Relaxed structures from a DFT study of these cases:
- an O vacancy near the interface of amorphous Al2O3 on amorphous In3GaZn2O8
- an O vacancy with added 2 F near the interface of amorphous Al2O3 on amorphous In3GaZn2O8

They can include metastable forms and reference structures, such as a clean host or a free molecule. Learned potentials proposed many of the starting structures, and made any amorphous part.

A periodic cell (Al52F2Ga10In30O157Zn20), relaxed in r2SCAN:
271
Lattice="11 0 0 0 11 0 0 0 26.1985" pbc="T T T"
O 7.548 9.473 0.247
O 0.346 10.067 0.21
In 8.241 3.518 0.408
In 2.554 3.725 0.649
O 5.548 7.155 0.634
Zn 6.968 0.241 0.828
Zn 3.621 0.324 0.784
O 9.233 5.178 1.008
Ga 5.728 5.261 1.052
In 3.469 7.439 1.103
In 9.407 9.115 1.076
O 5.979 3.181 1.159
O 1.321 7.729 1.166
O 3.853 5.203 1.421
In 0.092 6.027 1.418
Zn 0.044 2.403 1.636
O 9.177 2.23 1.712
O 3.276 9.659 1.734
O 3.292 2.022 1.919
Zn 1.342 9.723 1.96
O 1.044 3.952 2.276
O 5.847 0.098 2.426
O 9.435 7.49 2.391
O 0.856 0.774 2.575
O 8.843 10.53 2.557
Zn 8.46 5.724 2.713
In 5.324 2.11 2.796
O 6.529 5.613 2.752
O 3.94 7.241 3.164
Zn 4.104 5.168 3.425
Ga 10.306 0.082 3.525
Ga 2.333 1.53 3.474
Zn 8.857 2.724 3.533
O 0.553 6.489 3.6
O 0.225 9.426 3.611
In 4.283 9.443 3.559
O 7.152 1.961 3.934
O 9.434 4.497 4.008
Ga 10.182 7.721 4.097
In 7.254 10.69 4.138
O 4.694 3.509 4.215
O 6.141 8.912 4.229
O 3.554 0.361 4.261
In 0.634 4.412 4.317
Zn 2.296 7.098 4.259
O 10.046 1.512 4.607
In 6.398 6.862 4.555
O 2.63 5.269 4.824
O 1.763 2.56 4.892
O 8.525 7.111 4.98
O 2.912 8.706 5.176
Zn 1.154 9.483 5.353
O 8.868 10.165 5.517
In 6.304 2.854 5.632
O 6.848 4.969 5.672
O 10.832 8.081 5.872
Zn 4.308 0.478 6.032
O 6.351 0.488 5.978
In 8.944 4.987 6.054
In 3.143 3.864 6.184
O 5.079 6.833 6.197
O 0.087 4.819 6.31
In 9.154 1.032 6.467
Zn 1.148 1.585 6.524
O 4.503 2.341 6.617
O 8.134 2.938 6.735
In 8.87 8.407 6.794
O 1.164 10.648 6.836
In 3.846 8.201 7.042
Zn 0.359 6.551 7.054
Zn 5.845 5.447 7.302
O 10.598 1.937 7.562
O 9.343 6.436 7.637
O 4.306 10.236 7.554
O 2.104 2.83 7.732
O 1.735 7.758 7.833
O 7.103 8.694 7.835
In 6.414 10.733 7.988
O 4.16 4.666 8.059
Ga 0.88 9.47 8.189
O 8.335 0.502 8.352
In 3.97 2.492 8.707
In 7.788 2.79 8.824
O 10.121 9.172 8.766
O 5.949 1.697 8.919
O 6.824 4.842 8.899
In 0.391 3.045 9.097
O 4.348 7.912 9.103
Zn 8.651 5.606 9.252
O 9.47 3.886 9.678
In 6.495 7.969 9.69
Zn 2.168 7.523 9.781
O 1.755 9.625 9.815
In 3.907 9.991 9.77
O 3.281 0.95 9.896
In 4.682 5.214 10.024
In 9.301 0.109 10.129
O 6.053 9.99 10.151
Ga 10.066 8.093 10.335
O 10.883 1.366 10.393
O 1.833 3.826 10.378
O 8.43 7.207 10.395
Zn 1.546 0.481 10.625
O 0.42 6.922 10.585
O 4.566 3.241 10.74
O 8.007 1.743 10.784
Zn 5.97 1.785 10.904
O 3.114 6.378 10.997
O 5.928 6.468 11.122
O 9.808 9.553 11.513
Ga 2.937 2.929 11.667
In 9.242 3.011 11.819
In 1.343 5.418 11.841
O 3.725 9.435 11.914
Zn 7.774 6.485 12.192
Zn 5.702 10.121 12.204
O 2.079 1.409 12.276
O 10.893 3.975 12.422
In 4.424 7.367 12.355
O 5.805 0.923 12.53
O 7.991 4.589 12.607
O 2.933 4.359 12.81
O 6.189 8.412 12.83
Ga 9.918 9.012 13.308
O 9.989 1.516 13.367
O 8.678 7.645 13.516
Ga 0.831 1.495 13.601
In 2.521 9.522 13.632
O 0.632 8.47 13.74
F 4.185 2.268 14.027
O 0.785 5.75 13.982
O 3.324 7.561 14.03
Al 10.952 4.243 14.149
F 5.734 4.353 14.099
Ga 5.887 1.472 14.277
Al 7.548 4.239 14.281
O 7.494 2.457 14.521
Zn 3.698 4.199 14.488
O 1.371 0.015 14.553
In 7.124 8.653 14.642
O 1.012 2.954 14.727
O 9.386 9.985 14.826
Al 0.749 7.161 14.946
O 6.408 10.645 14.858
O 9.44 4.475 15.043
In 9.066 1.155 15.237
O 7.313 5.707 15.397
O 3.061 9.412 15.739
O 4.033 5.774 15.903
O 10.195 7.313 15.863
Al 3.621 7.647 15.864
Al 8.997 5.99 15.955
O 5.61 7.706 15.957
O 5.378 1.572 16.187
O 1.899 6.9 16.232
O 3.031 3.541 16.346
Al 9.747 9.024 16.321
Al 1.824 10.566 16.262
Al 5.758 5.88 16.361
Al 1.231 2.668 16.497
Al 6.245 0.097 16.563
O 8.056 8.532 16.647
O 10.398 2.113 16.662
Al 2.393 5.231 16.727
O 7.968 0.386 16.928
O 2.047 1.173 16.916
O 0.286 9.768 16.941
Al 4.567 2.876 17.041
O 0.664 4.338 17.057
O 5.747 4.214 17.198
Al 9.8 3.621 17.403
O 8.923 5.208 17.549
Al 6.529 8.26 17.525
O 5.502 9.815 17.481
O 8.057 2.936 17.837
O 3.827 7.761 17.884
O 6.621 6.424 17.976
Al 7.274 4.516 18.096
O 2.588 10.294 18.253
Al 7.952 1.308 18.428
Al 4.06 9.407 18.379
O 2.55 5.328 18.482
O 4.163 2.116 18.554
Al 0.827 9.664 18.683
Al 2.528 1.166 18.757
O 1.425 2.607 18.865
Al 2.686 6.988 18.98
O 6.452 0.658 19.147
Al 1.106 4.403 19.107
O 10.202 3.533 19.201
O 1.315 8.044 19.183
O 6.822 8.554 19.284
O 10.14 9.139 19.289
O 9.329 0.962 19.466
O 0.043 5.795 19.468
O 0.775 0.243 19.592
Al 10.891 1.903 19.596
Al 7.206 6.829 19.719
O 7.491 4.785 19.87
Al 10.653 7.481 19.927
Al 5.055 1.587 20.012
Al 9.433 5.077 19.964
O 8.919 6.845 20.061
O 4.516 9.386 20.167
Al 6.365 10.019 20.298
Al 9.476 10.395 20.294
O 3.327 0.905 20.456
O 3.409 6.821 20.578
O 1.821 4.352 20.934
O 5.913 6.422 20.892
O 5.917 2.868 20.994
O 7.956 10.246 21.081
O 0.429 1.932 21.329
Al 6.126 4.669 21.33
Al 4.814 7.8 21.316
O 5.568 0.398 21.392
Al 0.947 0.216 21.496
Al 3.775 10.497 21.51
O 9.828 4.66 21.644
O 0.136 7.458 21.644
O 2.058 9.84 21.572
Al 2.931 5.531 21.671
O 10.4 10.431 21.772
O 6.152 8.817 21.993
Al 1.369 3.128 22.119
O 4.35 4.6 22.221
Al 6.503 1.703 22.323
Al 1.683 8.179 22.41
Al 0.097 5.779 22.539
O 3.612 8.301 22.605
O 8.164 2.303 22.704
Al 7.542 9.598 22.668
O 7.17 4.871 22.84
O 1.873 6.333 22.834
O 2.755 2.436 23.029
Al 8.808 4.108 22.986
O 3.975 10.932 23.314
O 0.626 4.074 23.359
O 1.014 0.434 23.464
Al 4.135 3.424 23.53
O 8.954 8.909 23.492
Al 10.427 10.005 23.46
O 7.015 0.098 23.582
O 5.576 2.406 23.702
O 9.796 5.894 23.784
Al 2.649 0.881 23.905
O 0.723 8.819 23.88
O 4.97 6.43 24.102
Al 6.522 5.762 24.248
Al 4.113 7.904 24.228
Al 8.534 1.513 24.275
Al 9.213 7.383 24.433
Al 5.401 10.794 24.367
O 9.819 0.329 24.591
O 9.326 3.363 24.615
O 5.353 9.093 24.839
O 7.52 7.113 24.86
Al 0.05 3.86 24.985
O 3.991 3.389 25.312
Al 0.527 0.612 25.372
O 2.785 8.038 25.358
O 2.345 0.63 25.582
Al 5.667 2.578 25.603
O 6.567 4.601 25.585
Al 0.994 8.405 25.635
O 7.446 1.782 25.665
O 5.176 0.76 25.842
O 10.238 7.767 25.809
Al 6.517 8.209 25.846
O 0.451 2.338 25.874
O 1.006 4.961 25.982

A periodic cell (Al52F2Ga10In30O157Zn20), relaxed in r2SCAN:
271
Lattice="11 0 0 0 11 0 0 0 26.1985" pbc="T T T"
O 0.323 10.066 0.204
O 7.536 9.481 0.252
In 8.243 3.522 0.391
In 2.546 3.75 0.65
O 5.543 7.168 0.641
Zn 6.933 0.246 0.814
Zn 3.592 0.343 0.777
O 9.22 5.186 1.012
Ga 5.726 5.273 1.058
In 3.461 7.452 1.108
In 9.391 9.105 1.081
O 5.962 3.196 1.16
O 1.308 7.735 1.164
O 3.848 5.22 1.426
In 0.083 6.031 1.415
Zn 0.038 2.421 1.626
O 9.171 2.24 1.711
O 3.269 9.674 1.735
O 3.289 2.038 1.918
Zn 1.335 9.717 1.952
O 1.034 3.976 2.267
O 5.845 0.108 2.432
O 9.438 7.492 2.412
O 0.859 0.788 2.558
O 8.851 10.52 2.57
Zn 8.461 5.72 2.722
In 5.327 2.12 2.798
O 6.527 5.628 2.763
O 3.933 7.263 3.167
Zn 4.125 5.188 3.428
Ga 10.325 0.091 3.505
Ga 2.334 1.537 3.47
Zn 8.864 2.728 3.535
O 0.567 6.507 3.611
O 0.242 9.438 3.627
In 4.291 9.454 3.559
O 7.158 1.962 3.938
O 9.443 4.501 4.016
Ga 10.195 7.732 4.12
In 7.27 10.694 4.145
O 4.71 3.524 4.214
O 6.157 8.917 4.209
O 3.54 0.362 4.27
In 0.65 4.432 4.313
Zn 2.307 7.119 4.284
O 10.046 1.503 4.601
In 6.431 6.88 4.569
O 2.655 5.288 4.83
O 1.771 2.575 4.884
O 8.549 7.126 5.017
O 2.946 8.717 5.213
Zn 1.184 9.496 5.362
In 6.32 2.867 5.631
O 8.852 10.154 5.567
O 6.87 4.98 5.678
O 10.858 8.094 5.898
Zn 4.315 0.489 6.032
O 6.344 0.476 5.973
In 8.97 4.976 6.071
In 3.151 3.88 6.189
O 5.16 6.897 6.247
O 0.116 4.836 6.302
In 9.187 1.029 6.473
Zn 1.174 1.598 6.526
O 4.519 2.355 6.607
O 8.139 2.931 6.744
In 8.892 8.399 6.845
O 1.158 10.659 6.851
Zn 0.393 6.555 7.064
In 3.884 8.219 7.091
Zn 5.883 5.461 7.31
O 10.613 2.011 7.518
O 4.315 10.273 7.588
O 2.134 2.828 7.736
O 9.367 6.416 7.662
O 1.79 7.744 7.852
O 7.162 8.732 7.965
In 6.449 10.751 7.984
O 4.193 4.697 8.062
Ga 0.916 9.448 8.187
O 8.383 0.51 8.372
In 4.015 2.529 8.69
In 7.829 2.754 8.846
O 10.171 9.123 8.782
O 5.98 1.685 8.897
O 6.849 4.826 8.918
In 0.399 2.997 9.132
O 4.387 7.976 9.184
Zn 8.679 5.572 9.277
O 9.467 3.831 9.725
Zn 2.28 7.49 9.804
O 1.807 9.632 9.799
In 3.928 10.066 9.775
In 6.571 8.088 9.856
O 3.296 1.055 9.997
In 4.844 5.206 10.033
In 9.32 0.049 10.153
O 6.049 10.12 10.24
Ga 10.166 8.021 10.342
O 10.913 1.293 10.352
O 1.903 3.693 10.387
O 8.511 7.173 10.431
O 0.54 6.868 10.596
Zn 1.539 0.398 10.685
O 4.688 3.245 10.69
O 7.995 1.645 10.844
Zn 6.017 1.726 10.912
O 3.218 6.291 11.028
O 6.021 6.499 11.176
O 9.898 9.5 11.507
Ga 3.074 2.693 11.551
In 1.48 5.266 11.81
O 3.669 9.453 11.901
In 9.187 2.909 11.969
Zn 7.892 6.363 12.209
O 2.159 1.267 12.329
In 4.482 7.438 12.313
Zn 5.515 10.292 12.327
O 10.888 3.959 12.401
O 5.237 1.153 12.586
O 7.903 4.514 12.646
O 3.039 4.061 12.803
O 6.189 8.595 12.767
O 10.104 1.337 13.287
Ga 9.949 8.974 13.298
O 8.682 7.63 13.486
Ga 0.898 1.441 13.616
In 2.49 9.48 13.634
O 0.637 8.385 13.757
O 7.753 2.222 13.907
O 1.041 5.671 13.979
O 3.404 7.569 14.004
Al 0.05 4.253 14.116
Ga 6.067 1.543 14.151
F 5.763 3.739 14.315
Al 7.694 4.078 14.382
Zn 3.717 4.359 14.459
In 7.151 8.623 14.592
O 1.361 10.95 14.579
O 6.483 10.671 14.709
O 0.953 2.886 14.753
O 9.411 9.926 14.827
O 9.53 4.643 14.853
Al 0.78 7.074 14.955
In 9.114 1.072 15.158
O 7.283 5.682 15.314
O 3.115 9.424 15.719
O 4.102 5.793 15.827
Al 3.669 7.67 15.839
O 5.332 1.602 15.923
O 10.213 7.239 15.877
O 5.654 7.728 15.933
F 7.981 3.226 16.017
Al 8.982 5.928 15.95
O 3.121 3.54 16.212
O 1.97 6.912 16.222
Al 9.788 8.956 16.315
Al 1.852 10.546 16.274
Al 6.199 0.109 16.402
Al 5.808 5.894 16.359
Al 1.122 2.675 16.537
O 8.079 8.546 16.642
O 10.306 2.105 16.695
Al 2.453 5.212 16.698
O 7.864 0.492 16.88
O 2.004 1.185 16.882
O 0.306 9.733 16.931
Al 4.59 2.87 16.95
O 0.822 4.391 17
O 5.697 4.238 17.226
O 5.505 9.855 17.395
Al 9.328 3.367 17.451
O 8.797 5.087 17.534
Al 6.545 8.291 17.513
O 3.882 7.779 17.87
O 6.606 6.446 17.977
Al 7.134 4.513 18.216
O 2.603 10.297 18.203
O 7.799 2.862 18.336
O 4.208 2.032 18.439
Al 4.093 9.434 18.357
Al 7.846 1.168 18.514
O 2.619 5.327 18.461
Al 2.517 1.167 18.708
Al 0.836 9.653 18.67
O 1.402 2.61 18.803
Al 1.082 4.418 18.948
Al 2.722 6.992 18.945
O 10.144 3.499 19.121
O 1.333 8.031 19.144
O 6.378 0.528 19.214
O 6.801 8.577 19.278
O 10.155 9.12 19.27
O 9.326 0.871 19.421
O 0.024 5.78 19.389
Al 10.865 1.89 19.549
O 0.796 0.246 19.555
Al 7.193 6.853 19.739
O 7.433 4.881 19.939
Al 9.425 5.069 19.91
Al 10.667 7.461 19.882
Al 5.036 1.583 19.988
O 8.925 6.853 20.004
O 4.494 9.408 20.166
Al 9.459 10.336 20.296
O 3.32 0.938 20.412
Al 6.334 10.002 20.352
O 3.384 6.844 20.572
O 1.793 4.361 20.893
O 5.884 6.475 20.919
O 5.873 2.894 20.964
O 7.946 10.233 21.102
O 0.408 1.93 21.286
Al 6.089 4.709 21.345
Al 4.77 7.825 21.324
O 5.528 0.429 21.437
Al 0.93 0.22 21.464
Al 3.76 10.545 21.502
O 9.807 4.664 21.602
Al 2.897 5.533 21.636
O 0.141 7.448 21.601
O 2.057 9.86 21.557
O 10.402 10.41 21.752
O 6.116 8.857 22.002
Al 1.343 3.139 22.073
O 4.322 4.621 22.216
Al 6.46 1.755 22.305
Al 1.673 8.176 22.395
Al 0.083 5.775 22.505
O 3.581 8.3 22.618
O 8.131 2.313 22.689
Al 7.524 9.608 22.695
O 7.148 4.881 22.845
O 1.853 6.326 22.823
O 2.724 2.443 23.01
Al 8.794 4.123 22.964
O 0.594 4.066 23.328
O 3.938 10.94 23.321
Al 10.425 10.016 23.45
O 0.98 0.434 23.453
Al 4.097 3.441 23.523
O 8.948 8.916 23.49
O 7.009 0.106 23.611
O 5.549 2.433 23.698
O 9.776 5.905 23.745
Al 2.611 0.894 23.899
O 0.708 8.812 23.866
O 4.958 6.44 24.12
Al 4.096 7.91 24.236
Al 8.48 1.491 24.254
Al 6.51 5.771 24.254
Al 9.205 7.386 24.423
Al 5.374 10.809 24.362
O 9.79 0.333 24.578
O 9.302 3.381 24.598
O 5.338 9.105 24.837
O 7.511 7.125 24.857
Al 0.033 3.859 24.962
O 3.966 3.404 25.307
Al 0.491 0.618 25.371
O 2.771 8.047 25.365
O 2.311 0.645 25.578
Al 5.648 2.601 25.602
O 6.556 4.61 25.59
Al 0.978 8.406 25.628
O 7.423 1.796 25.662
O 5.153 0.777 25.838
O 10.226 7.759 25.807
Al 6.505 8.218 25.844
O 0.414 2.343 25.864
O 0.987 4.96 25.966

A periodic cell (Al52F2Ga10In30O157Zn20), relaxed in r2SCAN:
271
Lattice="11 0 0 0 11 0 0 0 26.1985" pbc="T T T"
O 7.552 9.48 0.244
O 0.349 10.073 0.207
In 8.243 3.524 0.407
In 2.558 3.732 0.647
O 5.551 7.162 0.632
Zn 6.971 0.248 0.825
Zn 3.624 0.331 0.782
O 9.236 5.184 1.005
Ga 5.731 5.268 1.05
In 3.472 7.445 1.101
In 9.41 9.121 1.074
O 5.982 3.188 1.157
O 1.324 7.736 1.163
O 3.856 5.21 1.419
In 0.095 6.033 1.415
Zn 0.048 2.409 1.633
O 9.18 2.236 1.71
O 3.279 9.666 1.732
O 3.295 2.029 1.916
Zn 1.345 9.729 1.957
O 1.047 3.959 2.274
O 5.851 0.105 2.423
O 9.438 7.497 2.389
O 0.86 0.781 2.573
O 8.846 10.536 2.554
O 6.533 5.62 2.749
Zn 8.463 5.73 2.711
In 5.327 2.117 2.794
O 3.943 7.247 3.162
Zn 4.108 5.174 3.423
Ga 10.309 0.089 3.522
Ga 2.336 1.536 3.472
Zn 8.861 2.73 3.532
O 0.557 6.495 3.597
O 0.228 9.432 3.608
In 4.287 9.45 3.557
O 7.155 1.967 3.932
O 9.438 4.504 4.005
Ga 10.186 7.728 4.095
In 7.257 10.697 4.136
O 4.698 3.516 4.213
O 6.145 8.918 4.227
O 3.558 0.368 4.259
In 0.637 4.419 4.315
Zn 2.299 7.105 4.257
O 10.05 1.519 4.605
In 6.402 6.869 4.553
O 2.633 5.276 4.822
O 1.767 2.566 4.89
O 8.529 7.118 4.978
O 2.916 8.713 5.173
Zn 1.158 9.489 5.351
O 8.872 10.172 5.515
In 6.308 2.86 5.63
O 6.851 4.975 5.67
O 10.835 8.088 5.869
Zn 4.312 0.485 6.03
O 6.355 0.495 5.976
In 8.948 4.994 6.051
In 3.146 3.871 6.182
O 5.083 6.839 6.195
O 0.091 4.826 6.308
In 9.158 1.038 6.465
Zn 1.152 1.592 6.522
O 4.507 2.348 6.615
O 8.139 2.945 6.733
In 8.874 8.413 6.792
O 1.167 10.655 6.833
In 3.85 8.208 7.039
Zn 0.363 6.558 7.052
Zn 5.849 5.454 7.3
O 10.602 1.942 7.561
O 9.347 6.443 7.635
O 4.309 10.242 7.551
O 2.108 2.836 7.73
O 1.739 7.765 7.83
O 7.107 8.701 7.833
In 6.418 10.74 7.986
O 4.163 4.672 8.056
Ga 0.883 9.477 8.186
O 8.339 0.509 8.35
In 3.974 2.499 8.705
In 7.791 2.797 8.822
O 10.125 9.178 8.763
O 5.953 1.704 8.918
O 6.828 4.848 8.896
In 0.395 3.053 9.095
O 4.351 7.918 9.1
Zn 8.655 5.613 9.25
O 9.474 3.893 9.676
In 6.498 7.975 9.687
Zn 2.171 7.531 9.779
O 1.758 9.632 9.813
In 3.91 9.997 9.767
O 3.285 0.956 9.893
In 4.684 5.222 10.022
In 9.305 0.117 10.126
O 6.056 9.996 10.149
Ga 10.069 8.1 10.332
O 10.887 1.374 10.392
O 1.837 3.833 10.376
O 8.433 7.214 10.393
Zn 1.55 0.488 10.623
O 0.423 6.929 10.583
O 4.57 3.248 10.739
O 8.01 1.75 10.782
Zn 5.973 1.792 10.902
O 3.117 6.386 10.994
O 5.931 6.474 11.12
O 9.811 9.561 11.51
Ga 2.941 2.937 11.666
In 9.245 3.018 11.817
In 1.345 5.426 11.839
O 3.728 9.442 11.911
Zn 7.777 6.492 12.19
Zn 5.704 10.128 12.201
O 2.083 1.417 12.274
O 10.897 3.981 12.42
In 4.427 7.373 12.353
O 5.807 0.93 12.528
O 7.996 4.597 12.605
O 2.936 4.368 12.808
O 6.191 8.419 12.829
Ga 9.921 9.019 13.305
O 9.992 1.523 13.365
O 8.681 7.652 13.514
Ga 0.835 1.502 13.598
In 2.524 9.528 13.629
O 0.635 8.477 13.738
F 4.19 2.278 14.025
O 0.787 5.758 13.979
O 3.326 7.568 14.027
Al 10.955 4.25 14.147
F 5.737 4.363 14.094
Ga 5.89 1.48 14.274
Al 7.551 4.247 14.279
O 1.374 0.022 14.55
O 7.497 2.465 14.519
Zn 3.702 4.209 14.486
In 7.128 8.66 14.64
O 1.015 2.961 14.726
O 9.388 9.992 14.823
Al 0.752 7.168 14.943
O 6.411 10.652 14.856
O 9.443 4.481 15.042
In 9.069 1.163 15.235
O 7.316 5.714 15.395
O 3.064 9.419 15.736
O 4.036 5.781 15.901
O 10.198 7.32 15.861
Al 3.624 7.654 15.861
Al 9 5.997 15.954
O 5.613 7.714 15.954
O 5.38 1.579 16.184
O 1.901 6.907 16.23
O 3.034 3.548 16.344
Al 9.75 9.031 16.319
Al 1.827 10.574 16.259
Al 5.761 5.887 16.359
Al 1.234 2.675 16.495
Al 6.248 0.105 16.561
O 8.059 8.539 16.645
O 10.401 2.12 16.66
Al 2.395 5.238 16.725
O 7.971 0.393 16.926
O 2.051 1.18 16.913
O 0.289 9.775 16.939
Al 4.569 2.883 17.039
O 0.667 4.345 17.055
O 5.75 4.221 17.195
Al 9.803 3.628 17.4
O 8.926 5.216 17.547
Al 6.531 8.267 17.523
O 5.505 9.822 17.479
O 8.06 2.943 17.834
O 3.83 7.768 17.882
O 6.624 6.431 17.974
Al 7.277 4.523 18.094
O 2.591 10.301 18.25
Al 7.954 1.315 18.425
Al 4.062 9.414 18.376
O 2.552 5.335 18.479
O 4.165 2.123 18.552
Al 0.83 9.671 18.68
Al 2.531 1.173 18.754
O 1.428 2.614 18.862
Al 2.689 6.995 18.978
O 6.455 0.665 19.145
Al 1.109 4.41 19.105
O 10.205 3.541 19.198
O 1.318 8.051 19.18
O 6.825 8.561 19.282
O 10.143 9.147 19.286
O 9.331 0.969 19.464
O 0.046 5.802 19.465
O 0.777 0.25 19.59
Al 10.893 1.91 19.594
Al 7.209 6.836 19.717
O 7.493 4.792 19.868
Al 10.656 7.488 19.924
Al 5.058 1.594 20.01
Al 9.435 5.084 19.961
O 8.921 6.852 20.059
O 4.519 9.393 20.164
Al 6.368 10.026 20.296
Al 9.478 10.402 20.292
O 3.33 0.912 20.454
O 3.412 6.828 20.576
O 1.823 4.359 20.931
O 5.916 6.429 20.89
O 5.92 2.874 20.992
O 7.959 10.253 21.078
O 0.432 1.939 21.326
Al 6.129 4.676 21.328
Al 4.816 7.807 21.313
O 5.571 0.405 21.39
Al 0.949 0.223 21.493
Al 3.777 10.505 21.508
O 9.83 4.667 21.641
O 0.139 7.465 21.642
O 2.061 9.847 21.569
Al 2.934 5.538 21.668
O 10.403 10.438 21.77
O 6.154 8.824 21.991
Al 1.372 3.135 22.117
O 4.352 4.607 22.218
Al 6.506 1.71 22.321
Al 1.686 8.186 22.407
Al 0.1 5.786 22.536
O 3.615 8.308 22.603
O 8.167 2.311 22.702
Al 7.544 9.605 22.666
O 7.173 4.878 22.838
O 1.875 6.34 22.832
O 2.758 2.443 23.027
Al 8.811 4.116 22.984
O 3.977 10.939 23.311
O 0.628 4.08 23.356
O 1.016 0.441 23.461
Al 4.137 3.43 23.528
O 8.956 8.916 23.489
Al 10.429 10.012 23.457
O 7.017 0.105 23.579
O 5.579 2.413 23.7
O 9.798 5.901 23.781
Al 2.651 0.888 23.902
O 0.726 8.826 23.877
O 4.972 6.437 24.1
Al 6.525 5.769 24.246
Al 4.116 7.91 24.226
Al 8.538 1.521 24.273
Al 9.215 7.39 24.431
Al 5.404 10.801 24.365
O 9.822 0.336 24.588
O 9.329 3.37 24.613
O 5.356 9.1 24.836
O 7.522 7.12 24.858
Al 0.053 3.866 24.983
O 3.994 3.396 25.31
Al 0.53 0.618 25.369
O 2.788 8.045 25.356
O 2.348 0.636 25.579
Al 5.67 2.585 25.601
O 6.57 4.608 25.583
Al 0.997 8.412 25.633
O 7.449 1.789 25.663
O 5.18 0.767 25.839
O 10.241 7.774 25.807
Al 6.52 8.216 25.844
O 0.454 2.344 25.872
O 1.01 4.967 25.98
